Relaxed structures from a DFT study of Co substituting for Al at the Σ3 (111)[1-10] symmetric tilt grain boundary in CsCl-type RhAl

They can include metastable forms and reference structures, such as a clean host or a free molecule. Learned potentials proposed many of the starting structures, and made any amorphous part.

A periodic cell (Al63CoRh64, net moment 2.2 μB), relaxed in r2SCAN:
128
Lattice="11.9142 0 0 0 11.9142 0 0 0 11.9142" pbc="T T T"
Rh 5.96 0.001 0.002
Rh 8.93 0.001 0.002
Rh 5.961 2.977 0.002
Rh 8.931 2.977 0.002
Rh 0 5.961 0.002
Rh 2.976 5.961 0.002
Rh 5.957 5.957 0.001
Rh 8.934 5.957 0.001
Rh 0 8.932 0.002
Rh 2.977 8.932 0.002
Rh 5.957 8.935 0.001
Rh 8.934 8.935 0.001
Co 1.488 1.489 1.49
Al 4.443 1.489 1.49
Al 7.445 1.489 1.49
Al 10.447 1.489 1.49
Al 1.489 4.444 1.49
Al 4.465 4.466 1.49
Al 7.446 4.467 1.49
Al 10.426 4.467 1.49
Al 1.488 7.446 1.49
Al 4.465 7.446 1.49
Al 7.445 7.446 1.49
Al 10.426 7.446 1.49
Al 1.488 10.448 1.49
Al 4.465 10.426 1.49
Al 7.445 10.426 1.49
Al 10.426 10.426 1.49
Rh 5.96 0.001 2.978
Rh 8.93 0.001 2.978
Rh 2.993 2.99 2.994
Rh 5.961 2.978 2.978
Rh 8.93 2.977 2.978
Rh 11.9 2.991 2.993
Rh 0 5.961 2.978
Rh 2.977 5.96 2.978
Rh 5.957 5.957 2.979
Rh 8.934 5.957 2.979
Rh 0 8.931 2.978
Rh 2.977 8.931 2.978
Rh 5.957 8.935 2.979
Rh 8.934 8.935 2.979
Rh 2.991 11.901 2.993
Rh 11.899 11.901 2.994
Al 1.488 1.489 4.445
Al 4.465 1.489 4.467
Al 7.446 1.489 4.467
Al 10.426 1.489 4.467
Al 1.489 4.466 4.466
Al 4.462 4.464 4.464
Al 7.446 4.467 4.467
Al 10.429 4.463 4.464
Al 1.488 7.446 4.467
Al 4.465 7.446 4.467
Al 7.446 7.446 4.469
Al 10.426 7.446 4.467
Al 1.488 10.426 4.466
Al 4.462 10.429 4.464
Al 7.445 10.426 4.467
Al 10.429 10.429 4.464
Rh 0 0.001 5.962
Rh 2.977 0.001 5.962
Rh 5.957 0 5.958
Rh 8.934 0 5.958
Rh 0 2.978 5.962
Rh 2.977 2.977 5.962
Rh 5.957 2.978 5.958
Rh 8.934 2.978 5.958
Rh -0.001 5.957 5.958
Rh 2.977 5.957 5.958
Rh 5.955 5.955 5.956
Rh 8.936 5.955 5.956
Rh 0 8.935 5.958
Rh 2.977 8.935 5.958
Rh 5.955 8.937 5.956
Rh 8.936 8.937 5.956
Al 1.488 1.489 7.447
Al 4.465 1.489 7.447
Al 7.445 1.489 7.447
Al 10.425 1.489 7.447
Al 1.488 4.467 7.447
Al 4.465 4.467 7.447
Al 7.445 4.469 7.447
Al 10.426 4.467 7.447
Al 1.488 7.446 7.447
Al 4.467 7.446 7.447
Al 7.445 7.446 7.447
Al 10.424 7.446 7.447
Al 1.488 10.425 7.447
Al 4.465 10.426 7.447
Al 7.445 10.424 7.447
Al 10.426 10.426 7.447
Rh 0 0.001 8.932
Rh 2.977 0.001 8.932
Rh 5.957 0 8.936
Rh 8.934 0 8.936
Rh 0 2.977 8.932
Rh 2.976 2.977 8.931
Rh 5.957 2.978 8.936
Rh 8.934 2.978 8.936
Rh -0.001 5.957 8.936
Rh 2.977 5.958 8.936
Rh 5.955 5.955 8.938
Rh 8.936 5.956 8.938
Rh 0 8.935 8.936
Rh 2.977 8.935 8.936
Rh 5.955 8.937 8.938
Rh 8.936 8.937 8.938
Al 1.488 1.489 10.449
Al 4.465 1.489 10.427
Al 7.445 1.489 10.427
Al 10.425 1.489 10.427
Al 1.488 4.467 10.428
Al 4.462 4.463 10.43
Al 7.445 4.467 10.427
Al 10.429 4.464 10.43
Al 1.488 7.446 10.427
Al 4.465 7.446 10.427
Al 7.445 7.446 10.425
Al 10.426 7.446 10.427
Al 1.488 10.426 10.428
Al 4.462 10.429 10.43
Al 7.445 10.426 10.427
Al 10.429 10.429 10.43
Rh 2.992 2.991 11.9
Rh 11.899 2.991 11.901
Rh 2.991 11.902 11.9
Rh 11.898 11.902 11.9

A periodic cell (Al55CoRh56, net moment 2.3 μB), relaxed in r2SCAN with the first 20 atoms held:
112
Lattice="8.4246 0 0 4.2123 7.2959 0 0 0 24.8671" pbc="T T T"
Rh 2.106 1.216 0
Rh 6.318 1.216 0
Rh 4.212 4.864 0
Rh 8.425 4.864 0
Al 0 0 1.223
Al 4.212 0 1.223
Al 2.106 3.648 1.223
Al 6.318 3.648 1.223
Rh 4.212 2.432 1.934
Rh 8.425 2.432 1.934
Rh 6.318 6.08 1.934
Rh 10.531 6.08 1.934
Rh 4.212 2.432 22.933
Rh 8.425 2.432 22.933
Rh 6.318 6.08 22.933
Rh 10.531 6.08 22.933
Al 0 0 23.644
Al 4.212 0 23.644
Al 2.106 3.648 23.644
Al 6.318 3.648 23.644
Al 2.106 1.216 2.716
Al 6.318 1.216 2.715
Al 4.212 4.864 2.716
Al 8.424 4.864 2.714
Rh 0 0 3.682
Rh 4.212 0 3.678
Rh 2.107 3.647 3.679
Rh 6.318 3.647 3.678
Al 4.212 2.431 4.485
Al 8.425 2.43 4.486
Al 6.318 6.079 4.486
Al 10.531 6.079 4.486
Rh 2.107 1.215 5.364
Rh 6.318 1.215 5.364
Rh 4.212 4.862 5.363
Rh 8.425 4.863 5.357
Al 2.106 3.646 6.223
Al 6.319 3.646 6.222
Al 4.212 7.294 6.236
Al 8.425 7.293 6.223
Rh 4.213 2.429 7.079
Rh 8.425 2.434 7.075
Rh 6.323 6.074 7.075
Rh 10.527 6.074 7.075
Al 2.104 1.21 7.968
Al 6.322 1.21 7.968
Al 4.213 4.864 7.968
Al 8.425 4.86 7.963
Rh 4.213 7.293 8.748
Rh 2.104 3.645 8.756
Rh 6.321 3.645 8.756
Rh 8.425 7.289 8.756
Al 4.213 2.427 9.74
Al 8.425 2.405 9.75
Al 6.3 6.086 9.749
Al 10.55 6.086 9.749
Rh 2.112 1.214 10.505
Rh 6.313 1.214 10.505
Rh 4.213 4.854 10.506
Rh 8.425 4.859 10.501
Al 2.11 3.641 11.211
Al 6.315 3.641 11.211
Al 8.424 7.295 11.211
Co 4.212 7.292 11.311
Rh 4.212 2.432 12.449
Rh 8.425 2.511 12.457
Rh 6.389 6.037 12.457
Rh 10.458 6.038 12.457
Al 4.211 7.289 13.586
Al 6.323 3.645 13.651
Al 10.525 3.645 13.651
Al 8.424 7.284 13.651
Rh 2.103 1.209 14.351
Rh 6.32 1.209 14.351
Rh 4.211 4.862 14.352
Rh 8.424 4.858 14.38
Al 4.211 2.426 15.133
Al 8.424 2.423 15.133
Al 6.314 6.076 15.133
Al 10.533 6.076 15.133
Rh 2.106 3.643 16.109
Rh 6.317 3.643 16.109
Rh 4.212 7.291 16.084
Rh 8.424 7.292 16.109
Al 2.104 1.211 16.899
Al 6.319 1.211 16.899
Al 4.212 4.861 16.899
Al 8.424 4.859 16.911
Rh 4.212 2.428 17.787
Rh 8.424 2.425 17.787
Rh 6.315 6.078 17.788
Rh 10.533 6.077 17.788
Al 2.106 3.645 18.645
Al 6.317 3.645 18.645
Al 4.212 7.293 18.636
Al 8.424 7.294 18.645
Rh 2.106 1.214 19.502
Rh 6.318 1.214 19.503
Rh 4.212 4.862 19.503
Rh 8.424 4.862 19.504
Al 4.212 2.431 20.383
Al 8.424 2.43 20.384
Al 6.317 6.079 20.384
Al 10.531 6.079 20.383
Rh 4.212 -0.001 21.187
Rh 2.106 3.647 21.187
Rh 6.318 3.647 21.187
Rh 4.212 7.295 21.185
Al 2.106 1.216 22.153
Al 6.319 1.216 22.154
Al 4.212 4.864 22.154
Al 8.425 4.864 22.155

A periodic cell (Al55CoRh56, net moment 2.4 μB), relaxed in r2SCAN with the first 20 atoms held:
112
Lattice="8.4246 0 0 4.2123 7.2959 0 0 0 24.8671" pbc="T T T"
Rh 2.106 1.216 0
Rh 6.318 1.216 0
Rh 4.212 4.864 0
Rh 8.425 4.864 0
Al 0 0 1.223
Al 4.212 0 1.223
Al 2.106 3.648 1.223
Al 6.318 3.648 1.223
Rh 4.212 2.432 1.934
Rh 8.425 2.432 1.934
Rh 6.318 6.08 1.934
Rh 10.531 6.08 1.934
Rh 4.212 2.432 22.933
Rh 8.425 2.432 22.933
Rh 6.318 6.08 22.933
Rh 10.531 6.08 22.933
Al 0 0 23.644
Al 4.212 0 23.644
Al 2.106 3.648 23.644
Al 6.318 3.648 23.644
Al 2.107 1.216 2.715
Al 6.318 1.216 2.716
Al 4.212 4.863 2.715
Al 8.424 4.864 2.713
Rh 0 0 3.675
Rh 4.212 0 3.677
Rh 2.107 3.648 3.677
Rh 6.319 3.648 3.677
Al 4.213 2.431 4.494
Al 8.425 2.431 4.482
Al 6.318 6.08 4.482
Al 10.531 6.08 4.482
Rh 2.104 1.214 5.356
Rh 6.321 1.214 5.356
Rh 4.212 4.866 5.357
Rh 8.425 4.863 5.358
Al 4.213 0 6.221
Al 2.107 3.645 6.221
Al 6.318 3.646 6.22
Al 4.212 7.295 6.22
Rh 4.213 2.43 7.071
Rh 8.425 2.426 7.067
Rh 6.315 6.079 7.067
Rh 10.534 6.079 7.067
Al 2.119 1.22 7.971
Al 6.307 1.22 7.971
Al 4.213 4.847 7.972
Al 8.425 4.861 7.969
Rh 6.337 3.655 8.749
Rh 10.512 3.655 8.75
Rh 4.212 7.292 8.746
Rh 8.425 7.271 8.75
Co 4.212 2.429 9.743
Al 8.425 2.432 9.722
Al 6.323 6.074 9.722
Al 10.527 6.074 9.722
Rh 2.082 1.198 10.515
Rh 6.343 1.198 10.515
Rh 4.213 4.888 10.517
Rh 8.425 4.86 10.54
Al 4.213 0.026 11.196
Al 2.131 3.63 11.196
Al 6.293 3.63 11.195
Al 4.212 7.293 11.202
Rh 8.424 2.437 12.447
Rh 6.322 6.077 12.448
Rh 10.526 6.077 12.447
Rh 4.211 2.431 12.464
Al 6.321 3.644 13.645
Al 10.527 3.643 13.646
Al 4.212 7.29 13.649
Al 8.424 7.287 13.645
Rh 2.104 1.21 14.365
Rh 6.32 1.21 14.365
Rh 4.212 4.86 14.365
Rh 8.424 4.859 14.364
Al 4.212 2.426 15.133
Al 8.424 2.426 15.14
Al 6.317 6.075 15.14
Al 10.53 6.075 15.14
Rh 2.105 3.644 16.107
Rh 6.319 3.643 16.106
Rh 4.212 7.291 16.109
Rh 8.424 7.29 16.107
Al 2.106 1.212 16.908
Al 6.317 1.212 16.908
Al 4.212 4.859 16.908
Al 8.424 4.859 16.91
Rh 4.212 2.428 17.788
Rh 8.424 2.428 17.79
Rh 6.318 6.076 17.79
Rh 10.53 6.076 17.79
Al 2.106 3.645 18.647
Al 6.318 3.645 18.647
Al 4.212 7.293 18.648
Al 8.424 7.293 18.647
Rh 2.106 1.214 19.505
Rh 6.318 1.214 19.505
Rh 4.212 4.862 19.505
Rh 8.424 4.862 19.506
Al 4.212 2.431 20.385
Al 8.424 2.431 20.386
Al 6.318 6.079 20.386
Al 10.531 6.079 20.386
Rh 0 -0.001 21.188
Rh 2.106 3.647 21.188
Rh 6.318 3.647 21.188
Rh 8.424 7.295 21.188
Al 2.106 1.216 22.156
Al 6.319 1.216 22.156
Al 4.212 4.864 22.155
Al 8.425 4.864 22.156

A slab (Al55CoRh56, net moment 2.1 μB), relaxed in r2SCAN with the first 20 atoms held:
112
Lattice="8.4246 0 0 4.2123 7.2959 0 0 0 36.31" pbc="T T F"
Rh 4.208 2.438 16.63
Rh 8.42 2.438 16.63
Rh 6.314 6.086 16.63
Rh 10.526 6.086 16.63
Al 4.208 0.006 17.323
Al 8.421 0.006 17.323
Al 6.314 3.654 17.323
Al 10.527 3.654 17.323
Rh 2.102 1.222 18.542
Rh 6.314 1.222 18.542
Rh 4.208 4.87 18.542
Rh 8.42 4.87 18.542
Al 4.208 0.006 19.759
Al 8.421 0.006 19.759
Al 6.314 3.654 19.759
Al 10.527 3.654 19.759
Rh 4.208 2.438 20.448
Rh 8.42 2.438 20.448
Rh 6.314 6.086 20.448
Rh 10.526 6.086 20.448
Rh 4.208 2.437 6.501
Rh 8.42 2.437 6.5
Rh 6.314 6.085 6.501
Rh 10.526 6.085 6.501
Al 4.208 0.006 7.134
Al 8.42 0.006 7.134
Al 6.314 3.654 7.134
Al 10.526 3.654 7.134
Rh 2.102 1.222 8.092
Rh 6.314 1.222 8.092
Rh 4.208 4.87 8.092
Rh 8.42 4.87 8.092
Al 4.208 2.438 8.888
Al 8.42 2.438 8.888
Al 6.314 6.086 8.888
Al 10.526 6.086 8.888
Rh 4.208 0.006 9.799
Rh 8.42 0.006 9.799
Rh 6.314 3.654 9.799
Rh 10.526 3.654 9.799
Al 2.102 1.221 10.591
Al 6.314 1.221 10.591
Al 4.208 4.869 10.591
Al 8.42 4.869 10.591
Rh 4.208 2.438 11.499
Rh 8.42 2.438 11.499
Rh 6.314 6.086 11.499
Rh 10.526 6.086 11.499
Al 4.208 0.005 12.32
Al 8.42 0.005 12.32
Al 6.314 3.653 12.32
Al 10.526 3.653 12.32
Rh 2.102 1.222 13.199
Rh 6.314 1.222 13.199
Rh 4.208 4.87 13.199
Rh 8.42 4.87 13.198
Al 4.208 2.437 14.073
Al 8.42 2.437 14.073
Al 6.314 6.085 14.073
Al 10.526 6.085 14.073
Rh 4.208 0.005 14.877
Rh 8.42 0.005 14.877
Rh 6.314 3.653 14.877
Rh 10.526 3.653 14.877
Al 2.102 1.222 15.834
Al 6.314 1.222 15.834
Al 4.208 4.87 15.834
Al 8.42 4.87 15.834
Al 2.102 1.222 21.248
Al 6.313 1.222 21.248
Al 4.208 4.869 21.247
Al 8.42 4.869 21.248
Rh 4.208 0.005 22.2
Rh 8.42 0.005 22.2
Rh 6.314 3.653 22.201
Rh 10.527 3.653 22.201
Al 4.208 2.437 23.025
Al 8.42 2.437 23.011
Al 6.315 6.084 23.012
Al 10.526 6.084 23.012
Rh 2.101 1.22 23.874
Rh 6.315 1.22 23.874
Rh 4.208 4.87 23.874
Rh 8.42 4.869 23.878
Al 4.208 0.009 24.753
Al 8.42 0.004 24.756
Al 6.311 3.65 24.753
Al 10.53 3.65 24.753
Rh 4.208 2.437 25.602
Rh 8.421 2.436 25.582
Rh 6.314 6.085 25.582
Rh 10.527 6.085 25.582
Al 2.118 1.229 26.477
Al 6.299 1.229 26.477
Al 4.208 4.851 26.479
Al 8.421 4.868 26.482
Rh 4.208 0.001 27.258
Rh 8.421 0.004 27.258
Rh 6.317 3.655 27.257
Rh 10.524 3.655 27.257
Al 8.421 2.453 28.28
Al 6.328 6.077 28.281
Al 10.514 6.077 28.281
Co 4.208 2.437 28.437
Rh 2.057 1.196 28.952
Rh 6.36 1.195 28.952
Rh 4.208 4.92 28.953
Rh 8.421 4.869 28.97
Al 8.421 0.005 29.807
Al 4.208 0.122 29.76
Al 2.203 3.594 29.759
Al 6.214 3.594 29.759

A slab (Al55CoRh56, net moment 2.7 μB), relaxed in r2SCAN with the first 20 atoms held:
112
Lattice="8.4246 0 0 4.2123 7.2959 0 0 0 36.31" pbc="T T F"
Rh 4.208 2.438 16.63
Rh 8.42 2.438 16.63
Rh 6.314 6.086 16.63
Rh 10.526 6.086 16.63
Al 4.208 0.006 17.323
Al 8.421 0.006 17.323
Al 6.314 3.654 17.323
Al 10.527 3.654 17.323
Rh 2.102 1.222 18.542
Rh 6.314 1.222 18.542
Rh 4.208 4.87 18.542
Rh 8.42 4.87 18.542
Al 4.208 0.006 19.759
Al 8.421 0.006 19.759
Al 6.314 3.654 19.759
Al 10.527 3.654 19.759
Rh 4.208 2.438 20.448
Rh 8.42 2.438 20.448
Rh 6.314 6.086 20.448
Rh 10.526 6.086 20.448
Rh 4.208 2.437 6.501
Rh 8.42 2.437 6.501
Rh 6.314 6.085 6.501
Rh 10.526 6.085 6.501
Al 4.208 0.006 7.134
Al 8.42 0.006 7.134
Al 6.314 3.654 7.134
Al 10.526 3.654 7.134
Rh 2.102 1.222 8.092
Rh 6.314 1.222 8.092
Rh 4.208 4.87 8.092
Rh 8.42 4.87 8.092
Al 4.208 2.438 8.888
Al 8.42 2.438 8.888
Al 6.314 6.086 8.888
Al 10.526 6.086 8.888
Rh 4.208 0.006 9.799
Rh 8.42 0.006 9.799
Rh 6.314 3.654 9.799
Rh 10.526 3.654 9.799
Al 2.102 1.221 10.591
Al 6.314 1.221 10.591
Al 4.208 4.869 10.591
Al 8.42 4.869 10.591
Rh 4.208 2.438 11.499
Rh 8.42 2.438 11.5
Rh 6.314 6.086 11.5
Rh 10.526 6.086 11.5
Al 4.208 0.005 12.32
Al 8.42 0.005 12.32
Al 6.314 3.653 12.32
Al 10.526 3.653 12.32
Rh 2.102 1.222 13.199
Rh 6.314 1.222 13.199
Rh 4.208 4.87 13.199
Rh 8.42 4.87 13.199
Al 4.208 2.437 14.073
Al 8.42 2.437 14.073
Al 6.314 6.085 14.073
Al 10.526 6.085 14.073
Rh 4.208 0.005 14.877
Rh 8.42 0.005 14.877
Rh 6.314 3.653 14.877
Rh 10.526 3.653 14.877
Al 2.102 1.222 15.833
Al 6.314 1.222 15.833
Al 4.208 4.87 15.833
Al 8.42 4.87 15.834
Al 2.101 1.221 21.245
Al 6.315 1.221 21.245
Al 4.208 4.87 21.245
Al 8.42 4.87 21.248
Rh 4.208 0.006 22.201
Rh 8.42 0.005 22.205
Rh 6.313 3.653 22.201
Rh 10.527 3.652 22.201
Al 4.208 2.437 23.013
Al 8.42 2.436 23.012
Al 6.313 6.085 23.011
Al 10.527 6.085 23.011
Rh 2.1 1.22 23.876
Rh 6.315 1.22 23.876
Rh 4.208 4.871 23.876
Rh 8.42 4.869 23.879
Al 4.208 0.005 24.749
Al 6.314 3.652 24.75
Al 10.526 3.652 24.75
Al 8.42 0.005 24.773
Rh 4.208 2.438 25.591
Rh 8.42 2.444 25.589
Rh 6.319 6.081 25.589
Rh 10.521 6.081 25.589
Al 2.1 1.22 26.467
Al 6.316 1.22 26.467
Al 4.208 4.871 26.468
Al 8.42 4.869 26.487
Rh 4.208 0.004 27.259
Rh 8.42 0.006 27.271
Rh 6.315 3.654 27.261
Rh 10.525 3.654 27.261
Al 4.208 2.437 28.317
Al 8.42 2.428 28.293
Al 6.305 6.09 28.29
Al 10.535 6.09 28.29
Rh 2.102 1.221 28.947
Rh 6.314 1.221 28.947
Rh 4.208 4.868 28.949
Rh 8.42 4.871 28.989
Al 4.208 0.01 29.792
Al 6.31 3.649 29.794
Al 10.53 3.649 29.794
Co 8.42 0.003 29.882

A slab (Al55CoRh56, net moment 3.4 μB), relaxed in r2SCAN with the first 20 atoms held:
112
Lattice="8.4246 0 0 4.2123 7.2959 0 0 0 36.31" pbc="T T F"
Rh 4.208 2.438 16.63
Rh 8.42 2.438 16.63
Rh 6.314 6.086 16.63
Rh 10.526 6.086 16.63
Al 4.208 0.006 17.323
Al 8.421 0.006 17.323
Al 6.314 3.654 17.323
Al 10.527 3.654 17.323
Rh 2.102 1.222 18.542
Rh 6.314 1.222 18.542
Rh 4.208 4.87 18.542
Rh 8.42 4.87 18.542
Al 4.208 0.006 19.759
Al 8.421 0.006 19.759
Al 6.314 3.654 19.759
Al 10.527 3.654 19.759
Rh 4.208 2.438 20.448
Rh 8.42 2.438 20.448
Rh 6.314 6.086 20.448
Rh 10.526 6.086 20.448
Rh 4.208 2.438 6.499
Rh 8.42 2.447 6.498
Rh 6.322 6.081 6.498
Rh 10.518 6.081 6.498
Al 4.208 0.011 7.145
Al 8.42 0.006 7.144
Al 6.31 3.651 7.144
Al 10.53 3.651 7.144
Rh 2.091 1.215 8.085
Rh 6.325 1.215 8.085
Rh 4.208 4.882 8.084
Rh 8.42 4.87 8.089
Co 4.208 2.438 8.88
Al 8.42 2.436 8.889
Al 6.313 6.086 8.889
Al 10.527 6.086 8.889
Rh 8.42 0.005 9.805
Rh 6.323 3.658 9.801
Rh 10.518 3.658 9.801
Rh 8.42 7.291 9.801
Al 2.113 1.227 10.583
Al 6.303 1.227 10.583
Al 4.208 4.856 10.583
Al 8.42 4.869 10.589
Rh 4.208 2.437 11.51
Rh 8.42 2.435 11.504
Rh 6.312 6.087 11.504
Rh 10.528 6.087 11.504
Al 4.208 0.005 12.318
Al 8.42 0.005 12.319
Al 6.314 3.652 12.318
Al 10.527 3.652 12.318
Rh 2.099 1.22 13.204
Rh 6.317 1.22 13.204
Rh 4.208 4.873 13.204
Rh 8.42 4.87 13.201
Al 4.208 2.437 14.068
Al 8.42 2.436 14.072
Al 6.313 6.085 14.072
Al 10.527 6.085 14.072
Rh 4.208 0.005 14.878
Rh 8.42 0.005 14.881
Rh 6.314 3.653 14.878
Rh 10.526 3.653 14.878
Al 2.102 1.222 15.831
Al 6.314 1.222 15.831
Al 4.208 4.869 15.832
Al 8.42 4.869 15.833
Al 2.102 1.222 21.247
Al 6.314 1.222 21.247
Al 4.208 4.87 21.247
Al 8.42 4.87 21.247
Rh 4.208 0.005 22.202
Rh 8.42 0.005 22.202
Rh 6.314 3.653 22.202
Rh 10.526 3.653 22.202
Al 4.208 2.437 23.013
Al 8.42 2.437 23.013
Al 6.314 6.085 23.013
Al 10.526 6.085 23.013
Rh 2.102 1.222 23.878
Rh 6.314 1.222 23.878
Rh 4.208 4.87 23.878
Rh 8.42 4.869 23.878
Al 4.208 0.006 24.754
Al 8.42 0.006 24.754
Al 6.314 3.654 24.754
Al 10.526 3.654 24.754
Rh 4.208 2.438 25.588
Rh 8.42 2.438 25.588
Rh 6.314 6.086 25.588
Rh 10.526 6.086 25.588
Al 2.102 1.222 26.476
Al 6.314 1.222 26.476
Al 4.208 4.87 26.476
Al 8.42 4.87 26.476
Rh 4.208 0.006 27.26
Rh 8.42 0.007 27.26
Rh 6.314 3.654 27.26
Rh 10.526 3.654 27.26
Al 4.208 2.438 28.317
Al 8.42 2.439 28.317
Al 6.314 6.087 28.317
Al 10.526 6.087 28.317
Rh 2.102 1.223 28.961
Rh 6.314 1.223 28.961
Rh 4.208 4.871 28.961
Rh 8.42 4.871 28.961
Al 4.208 0.006 29.818
Al 8.42 0.006 29.818
Al 6.314 3.654 29.818
Al 10.526 3.654 29.818
